Trigonal Ta2BSe2 from first principles

The starting structure is a guess, made by putting other elements into another crystal's structure, and relaxing or resizing it with learned potentials.

We optimised the atoms and lattice with plane-wave r2SCAN+D3(BJ) in our DFT code, keeping the symmetry. We then ran the hybrid HISS (our DFT code) on the result. For comparison we relaxed it with rVV10 (VASP).

Computing times, on virtual CPUs of a shared AMD EPYC server
Method | k-points | One run
r2SCAN+D3(BJ) (our DFT code) | 12×12×12 | 66 s on 1 CPU
r2SCAN+D3(BJ) (VASP) | 12×12×12 | not given
rVV10 (VASP) | 12×12×12 | not given
TASK (VASP) | 12×12×12 | not given
r2SCAN (our DFT code) | 12×12×12 | 43 s on 1 CPU
HSE06+D3(BJ) (our DFT code) | 11×11×11 | 47 s on 12 CPUs
HISS (our DFT code) | 11×11×11 | 47 s on 12 CPUs
One run is the wall time to compute the 5-atom cell from scratch, at fixed geometry with those k-points, plus any analysis of its bands, orbitals and charges, which differs between methods.

HISS tends to make a metal's bands too wide and its moments too large, so a GGA is often nearer to measurement. HISS is a doubly range-separated hybrid on PBE, with exact exchange only at middle range. The density of states is a broadened average over interpolated bands, and can be 20% or more from the value at the Fermi level itself.

{"space_group": "R-3m (No. 166, hexagonal axes)", "abc_angstrom": [3.368, 3.368, 26.972], "angles": [90, 90, 120], "sites": [["B", "3a", 0, 0, 0], ["Se", "6c", 0, 0, 0.2242], ["Ta", "6c", 0, 0, 0.3788]]}

Property | Method and value
Formation energy (eV/atom) | r2SCAN+D3(BJ) gives −0.909, rVV10 gives −0.724
Volume per atom (Å³) | r2SCAN+D3(BJ) gives 17.67, rVV10 gives 18.41
Density of states at E_F (states/eV per atom) | r2SCAN+D3(BJ) gives 0.30, rVV10 gives 0.36, HISS gives 0.23

It has no band gap in r2SCAN+D3(BJ), and the states at the Fermi level are mainly Ta d and Se p. It has none in HSE06+D3(BJ) or HISS either.